Relaxed structures from a DFT study of an ordered monolayer of the amine C6H7N (R-NH2 → RNH2*, R = phenyl) on bare Mo(110)

They can include metastable forms, forms that only their symmetry keeps from distorting, and reference structures, such as a clean host or a free molecule. Many lattices were held, and may come from another functional. Learned potentials proposed many of the starting structures, and made any amorphous part.

A slab (12 C, 14 H, 24 Mo and 2 N atoms), relaxed in rev-vdW-DF2 with the first 12 atoms held:
52
Lattice="0 7.7012 0 -5.4456 0 0 0 0 30" pbc="T T F"
Mo -4.538 1.284 1
Mo -1.815 1.284 1
Mo -2.723 3.851 1
Mo 0 3.851 1
Mo -3.63 6.418 1
Mo -0.908 6.418 1
Mo -2.723 0 3.223
Mo 0 0 3.223
Mo -3.63 2.567 3.223
Mo -0.908 2.567 3.223
Mo -4.538 5.134 3.223
Mo -1.815 5.134 3.223
Mo -1.818 1.286 5.447
Mo -3.634 6.42 5.444
Mo -4.539 1.283 5.472
Mo -2.706 3.841 5.465
Mo -5.44 3.853 5.455
Mo -0.929 6.429 5.467
Mo -0.011 -0.001 7.55
Mo -3.57 2.577 7.555
Mo -4.528 5.138 7.59
Mo -1.815 5.127 7.573
Mo -2.757 0.005 7.748
Mo -0.91 2.585 7.734
H -5.246 3.448 9.712
H -4.854 6.345 10.03
H -1.865 6.801 9.965
N -0.308 2.605 10.083
N -2.49 7.621 10.094
H -5.028 1.889 10.228
H -1.877 0.719 10.295
H -2.645 3.889 10.359
C -4.572 6.68 11.042
C -3.381 7.389 11.213
C -0.974 2.916 11.319
C -2.185 3.618 11.319
H -0.864 5.83 12.004
C -5.387 6.401 12.143
C -3.019 0.128 12.493
H -4.881 2.002 12.527
C -0.382 2.547 12.534
C -2.78 3.967 12.535
H -3.717 4.525 12.532
H -2.089 0.682 12.632
C -5.022 6.829 13.42
C -3.835 7.546 13.59
C -0.988 2.889 13.743
C -2.188 3.606 13.748
H -0.218 6.604 14.276
H -3.535 0.194 14.582
H -0.514 2.596 14.684
H -2.665 3.883 14.692

A slab (12 C, 14 H, 24 Mo and 2 N atoms), relaxed in rev-vdW-DF2 with the first 12 atoms held:
52
Lattice="-8.1684 0 0 -0.9076 -5.1342 0 0 0 30" pbc="T T F"
Mo -8.168 -3.851 1
Mo -5.446 -3.851 1
Mo -2.723 -3.851 1
Mo -6.353 -1.284 1
Mo -3.63 -1.284 1
Mo -0.908 -1.284 1
Mo -7.261 -2.567 3.223
Mo -4.538 -2.567 3.223
Mo -1.815 -2.567 3.223
Mo -5.446 0 3.223
Mo -2.723 0 3.223
Mo 0 0 3.223
Mo -5.443 -3.839 5.44
Mo -6.338 -1.274 5.445
Mo -0.905 -1.295 5.439
Mo -8.172 -3.86 5.455
Mo -2.73 -3.841 5.481
Mo -3.628 -1.287 5.459
Mo -7.254 -2.606 7.554
Mo -1.83 -2.522 7.649
Mo -5.401 -0.09 7.615
Mo -2.733 -0.012 7.583
Mo -0.933 -5.083 7.686
Mo -4.564 -2.632 7.729
C -8.494 -3.337 9.364
H -7.4 -2.83 9.443
N -6.093 -0.13 9.721
C -8.366 -4.74 9.862
H -1.274 -1.43 9.881
H -6.132 -1.146 9.868
H -3.441 -3.011 9.982
C -1.252 -2.494 10.141
N -4.401 -2.669 10.17
H -6.36 -4.842 10.414
H -4.286 -1.67 10.377
H -3.732 -5.117 10.97
C -8.966 -5.074 11.133
C -4.954 -3.366 11.282
C -1.735 -2.878 11.383
H -7.873 -0.936 11.537
C -4.5 -4.657 11.601
C -1.517 -4.18 11.885
H -6.242 -1.749 11.895
H -2.262 -2.143 11.997
C -5.919 -2.767 12.1
C -4.085 -0.174 12.734
H -1.903 -4.465 12.867
H -3.711 -1.166 12.998
C -6.431 -3.438 13.212
C -5.965 -4.71 13.54
H -7.191 -2.951 13.827
H -5.444 -0.101 14.416

A slab (12 C, 14 H, 24 Mo and 2 N atoms), relaxed in rev-vdW-DF2 with the first 12 atoms held:
52
Lattice="-8.1684 0 0 -0.9076 -5.1342 0 0 0 30" pbc="T T F"
Mo -8.168 -3.851 1
Mo -5.446 -3.851 1
Mo -2.723 -3.851 1
Mo -6.353 -1.284 1
Mo -3.63 -1.284 1
Mo -0.908 -1.284 1
Mo -7.261 -2.567 3.223
Mo -4.538 -2.567 3.223
Mo -1.815 -2.567 3.223
Mo -5.446 0 3.223
Mo -2.723 0 3.223
Mo 0 0 3.223
Mo -5.451 -3.855 5.444
Mo -2.718 -3.842 5.444
Mo -6.351 -1.274 5.445
Mo -0.914 -1.283 5.445
Mo -8.168 -3.847 5.468
Mo -3.629 -1.284 5.465
Mo -7.229 -2.557 7.554
Mo -4.515 -2.581 7.556
Mo -8.151 -0.011 7.569
Mo -2.687 -0.004 7.554
Mo -6.403 -5.086 7.741
Mo -1.873 -2.541 7.754
H -4.209 -0.894 9.767
H -8.645 -3.245 9.944
N -4.857 -0.116 10.021
H -5.182 -4.407 10.127
N -1.31 -2.65 10.074
H -1 -1.667 10.094
H -6.627 -2.075 10.385
C -5.567 -0.408 11.232
C -2.015 -3.01 11.262
C -6.455 -1.486 11.296
H -1.149 -4.983 11.352
H -2.953 -1.084 11.478
C -1.814 -4.266 11.842
C -2.834 -2.079 11.907
H -5.507 -3.959 12.332
C -6.229 -4.779 12.376
H -7.79 -2.626 12.55
C -7.089 -1.79 12.502
C -2.396 -4.567 13.074
C -3.415 -2.387 13.137
H -1.306 -0.407 13.526
C -6.868 -5.085 13.579
H -4.031 -1.64 13.638
C -6.839 -1.032 13.649
C -3.194 -3.631 13.731
H -6.665 -4.477 14.465
H -7.339 -1.278 14.589
H -3.64 -3.868 14.7

A slab (12 C, 14 H, 28 Mo and 2 N atoms), relaxed in rev-vdW-DF2 with the first 14 atoms held:
56
Lattice="-9.076 2.5671 0 -0.9076 -5.1342 0 0 0 30" pbc="T T F"
Mo -2.723 -3.851 1
Mo -9.076 -1.284 1
Mo -6.353 -1.284 1
Mo -3.63 -1.284 1
Mo -0.908 -1.284 1
Mo -7.261 1.283 1
Mo -4.538 1.284 1
Mo -7.261 -2.567 3.223
Mo -4.538 -2.567 3.223
Mo -1.815 -2.567 3.223
Mo -8.168 0 3.223
Mo -5.446 0 3.223
Mo -2.723 0 3.223
Mo 0 0 3.223
Mo -3.622 -1.275 5.446
Mo -7.269 1.266 5.446
Mo -5.425 -3.849 5.45
Mo -2.728 -3.835 5.466
Mo -9.07 -1.286 5.457
Mo -6.352 -1.298 5.459
Mo -0.908 -1.282 5.461
Mo -5.46 -0.014 7.536
Mo -9.967 -2.554 7.596
Mo -1.811 -2.589 7.591
Mo -7.258 -2.54 7.611
Mo -4.541 -2.572 7.706
Mo -8.212 0.034 7.714
Mo -2.656 -0.038 7.674
C -4.99 -1.251 9.489
H -5.477 -0.183 9.466
H -7.027 -2.131 9.562
C -5.917 -2.362 9.746
H -7.243 0.98 9.738
N -2.826 -0.228 9.917
N -7.859 0.294 10.218
C -3.774 -1.243 10.282
H -3.149 0.691 10.274
H -9.788 -2.365 10.418
H -1.915 -0.408 10.358
H -7.311 -0.529 10.482
C -5.743 -3.134 10.954
C -8.511 0.843 11.345
H -5.612 1.29 11.254
C -9.02 2.149 11.318
C -3.601 -2.055 11.384
C -4.627 -2.974 11.751
H -2.693 -1.959 11.986
H -1.893 -4.019 12.4
C -0.591 0.1 12.443
C -8.622 0.087 12.522
H -8.196 -0.919 12.556
H -4.519 -3.57 12.661
C -0.73 -0.662 13.604
C -9.268 0.615 13.639
H -1.242 -0.251 14.477
H -9.353 0.008 14.543

A slab (12 C, 14 H, 28 Mo and 2 N atoms), relaxed in rev-vdW-DF2 with the first 14 atoms held:
56
Lattice="4.538 10.2683 0 -3.6304 2.5671 0 0 0 30" pbc="T T F"
Mo -1.815 1.284 1
Mo -2.723 3.851 1
Mo 0 3.851 1
Mo -0.908 6.418 1
Mo 1.815 6.418 1
Mo 0.908 8.985 1
Mo 3.63 8.985 1
Mo 0 0 3.223
Mo -0.908 2.567 3.223
Mo -1.815 5.134 3.223
Mo 0.908 5.134 3.223
Mo 0 7.701 3.223
Mo 2.723 7.701 3.223
Mo 1.815 10.268 3.223
Mo 0.912 8.99 5.45
Mo -1.814 1.289 5.453
Mo -0.004 3.85 5.455
Mo -2.725 3.85 5.457
Mo -0.907 6.42 5.465
Mo 1.812 6.412 5.456
Mo 3.629 8.981 5.469
Mo -3.618 2.587 7.566
Mo -0.896 2.568 7.624
Mo -1.814 5.118 7.568
Mo 0.038 7.707 7.561
Mo 2.721 7.681 7.572
Mo 0.867 5.144 7.758
Mo 1.793 10.303 7.752
N 1.408 4.991 10.043
H 2.065 5.786 10
H -1.665 6.691 10.046
N 1.899 10.187 10.082
H 1.791 9.17 10.188
H 2.9 10.405 10.192
H -2.351 2.487 10.735
C 1.123 10.899 11.044
H 0.173 2.949 11.208
C 0.552 5.067 11.18
C 1.413 12.242 11.316
H 0.774 7.198 11.369
H -0.108 9.2 11.558
C -0.008 3.904 11.714
C 0.326 6.299 11.804
C 0.111 10.252 11.762
C 4.357 10.339 12.335
H 0.073 1.11 12.557
C 3.056 8.359 12.778
C -0.743 3.973 12.897
C -0.428 6.365 12.977
C 3.368 9.687 13.077
H -1.158 3.059 13.328
H 2.283 7.835 13.344
C -0.955 5.198 13.536
H -0.601 7.331 13.459
H 2.833 10.214 13.87
H -1.536 5.246 14.459

A slab (12 C, 14 H, 28 Mo and 2 N atoms), relaxed in rev-vdW-DF2 with the first 14 atoms held:
56
Lattice="-9.076 2.5671 0 -0.9076 -5.1342 0 0 0 30" pbc="T T F"
Mo -2.723 -3.851 1
Mo -9.076 -1.284 1
Mo -6.353 -1.284 1
Mo -3.63 -1.284 1
Mo -0.908 -1.284 1
Mo -7.261 1.283 1
Mo -4.538 1.284 1
Mo -7.261 -2.567 3.223
Mo -4.538 -2.567 3.223
Mo -1.815 -2.567 3.223
Mo -8.168 0 3.223
Mo -5.446 0 3.223
Mo -2.723 0 3.223
Mo 0 0 3.223
Mo -2.713 -3.843 5.418
Mo -3.646 -1.264 5.443
Mo -9.058 -1.292 5.461
Mo -6.376 -1.289 5.483
Mo -0.904 -1.28 5.457
Mo -7.25 1.267 5.477
Mo -4.552 1.269 5.47
Mo -4.474 -2.576 7.53
Mo -0.931 -5.106 7.574
Mo -1.824 -2.586 7.564
Mo -2.707 -0.033 7.646
Mo -7.312 -2.512 7.684
Mo -8.207 0.043 7.735
Mo -5.499 -0.011 7.707
C -5.198 -1.61 9.435
H -4.317 -2.423 9.456
H -6.746 -3.153 9.695
N -3.271 -0.091 9.807
C -6.46 -2.113 10.011
C -4.692 -0.376 10.04
N -8.478 0.416 10.025
H -1.611 -3.647 10.202
H -8.031 -0.502 10.226
H -3.046 0.838 10.178
H -7.753 1.123 10.192
H -2.682 -0.775 10.309
C -1.576 -2.837 10.945
C -0.485 -1.957 10.938
C -6.88 -1.702 11.28
C -5.228 0.066 11.286
H -7.693 -2.231 11.785
H -4.756 0.922 11.78
H -3.435 -3.366 11.918
C -2.59 -2.673 11.896
C -0.438 -0.916 11.874
C -6.268 -0.598 11.917
H -8.67 2.343 11.867
C -2.538 -1.641 12.836
C -1.453 -0.761 12.819
H -6.627 -0.259 12.892
H -1.39 0.052 13.546
H -3.34 -1.522 13.567

A slab (6 C, 7 H, 16 Mo and 1 N atoms), relaxed in rev-vdW-DF2 with the first 8 atoms held:
30
Lattice="-5.4456 0 0 -0.9076 -5.1342 0 0 0 30" pbc="T T F"
Mo -5.446 -3.851 1
Mo -2.723 -3.851 1
Mo -3.63 -1.284 1
Mo -0.908 -1.284 1
Mo -4.538 -2.567 3.223
Mo -1.815 -2.567 3.223
Mo -2.723 0 3.223
Mo 0 0 3.223
Mo -3.634 -1.295 5.449
Mo -0.899 -1.276 5.445
Mo -2.717 -3.86 5.462
Mo -5.438 -3.843 5.46
Mo -1.82 -2.596 7.593
Mo -5.396 -0.071 7.649
Mo -3.639 -5.123 7.68
Mo -4.557 -2.574 7.672
C -3.116 -3.376 9.402
H -2.1 -2.774 9.524
N -0.599 -0.053 9.769
C -2.904 -4.776 9.878
H -4.147 -1.557 9.972
C -4.197 -2.645 10.083
H -0.523 -1.033 10.062
H -0.888 -4.612 10.376
C -2.686 -0.086 11.054
C -4.886 -3.179 11.175
H -2.373 -1.035 11.502
C -4.584 -4.47 11.666
H -5.599 -2.552 11.723
H -5.088 -4.849 12.559
